Relaxed crystal structures

PCl9 (P-421m), relaxed in r2SCAN+D4:
{"group": "P-42_1m", "cell": {"a": 10.161, "c": 5.602}, "sites": [["P", "2a", 0, 0, 0], ["Cl", "2c", 0, 0.5, -0.0999], ["Cl", "4e", 0.1521, 0.6521, 0.7247], ["Cl", "4e", 0.2997, 0.7997, 0.6195], ["Cl", "8f", 0.1159, 0.8963, 0.2044]]}

NH4Cl5 (Imm2), relaxed in r2SCAN+D4:
{"group": "Imm2", "cell": {"a": 4.399, "b": 18.55, "c": 4.878}, "sites": [["Cl", "2a", 0, 0, 0], ["Cl", "4d", 0, 0.1247, 0.3227], ["Cl", "4d", 0, 0.2069, 0.6018], ["N", "2b", 0.5, 0, 0.5368], ["H", "4c", 0.3106, 0, 0.6625], ["H", "4d", 0.5, 0.0446, 0.4153]]}

PCl9 (Imm2), relaxed in r2SCAN+D4:
{"group": "Imm2", "cell": {"a": 6.935, "b": 10.235, "c": 7.802}, "sites": [["P", "2a", 0, 0, 0], ["Cl", "2b", 0, 0.5, 0.0126], ["Cl", "4c", 0.2275, 0, 0.8533], ["Cl", "4d", 0, 0.1545, 0.1454], ["Cl", "4d", 0, 0.2134, 0.5467], ["Cl", "4d", 0, 0.3372, 0.7639]]}

PO2Cl3 (P-1), relaxed in r2SCAN+D4:
{"group": "P-1", "cell": {"a": 6.527, "b": 9.546, "c": 6.126, "alpha": 62.29, "beta": 112.73, "gamma": 126.49}, "sites": [["P", "2i", 0.8922, 0.7833, 0.8862], ["O", "2i", 0.7339, 0.8594, 0.8359], ["O", "2i", 0.1396, 0.9365, 0.7528], ["Cl", "2i", 0.3626, 0.8832, 0.7889], ["Cl", "2i", 1.0153, 0.6894, 0.246], ["Cl", "2i", 0.7147, 0.5708, 0.7626]]}

PHCl8 (Cm), relaxed in r2SCAN+D4:
{"group": "Cm", "cell": {"a": 13.696, "b": 6.859, "c": 6.479, "beta": 115.62}, "sites": [["P", "2a", 0, 0, 0], ["Cl", "2a", 0.5977, 0, 0.6169], ["Cl", "4b", 0.0158, 0.2294, 0.1896], ["Cl", "2a", 0.1144, 0, -0.1041], ["Cl", "2a", 0.8594, 0, 0.7367], ["Cl", "2a", 0.419, 0, 0.6189], ["Cl", "2a", 0.2607, 0, 0.6173], ["H", "2a", 0.6891, 0, 0.9474], ["Cl", "2a", 0.755, 0, 0.1713]]}

PBrCl8 (Cm), relaxed in r2SCAN+D4:
{"group": "Cm", "cell": {"a": 13.185, "b": 7.027, "c": 7.817, "beta": 128}, "sites": [["P", "2a", 0, 0, 0], ["Br", "2a", 0.155, 0, 0.9856], ["Cl", "2a", 0.8387, 0, 0.7048], ["Cl", "4b", 0.0061, 0.2247, 0.1539], ["Cl", "2a", 0.5073, 0, 0.4946], ["Cl", "2a", 0.3535, 0, 0.5823], ["Cl", "2a", 0.2293, 0, 0.6722], ["Cl", "2a", 0.6749, 0, 0.9164], ["Cl", "2a", 0.7977, 0, 0.2565]]}

PBrCl8 (Cm), relaxed in r2SCAN+rVV10:
{"group": "Cm", "cell": {"a": 13.043, "b": 6.916, "c": 7.861, "beta": 129.2}, "sites": [["P", "2a", 0, 0, 0], ["Br", "2a", 0.1576, 0, 0.9886], ["Cl", "2a", 0.833, 0, 0.7007], ["Cl", "4b", 0.0075, 0.2284, 0.1547], ["Cl", "2a", 0.5063, 0, 0.4974], ["Cl", "2a", 0.3509, 0, 0.5834], ["Cl", "2a", 0.2256, 0, 0.6721], ["Cl", "2a", 0.6797, 0, 0.9244], ["Cl", "2a", 0.8062, 0, 0.268]]}

PBrCl8 (Cm), relaxed in r2SCAN+D4:
{"group": "Cm", "cell": {"a": 13.024, "b": 6.962, "c": 7.896, "beta": 127.75}, "sites": [["P", "2a", 0, 0, 0], ["Cl", "2a", 0.157, 0, 0.0207], ["Cl", "2a", 0.8497, 0, 0.6987], ["Cl", "4b", -0.002, 0.2268, 0.1427], ["Cl", "2a", 0.5043, 0, 0.4836], ["Cl", "2a", 0.3364, 0, 0.5726], ["Br", "2a", 0.2089, 0, 0.672], ["Cl", "2a", 0.6609, 0, 0.8875], ["Cl", "2a", 0.7837, 0, 0.2301]]}
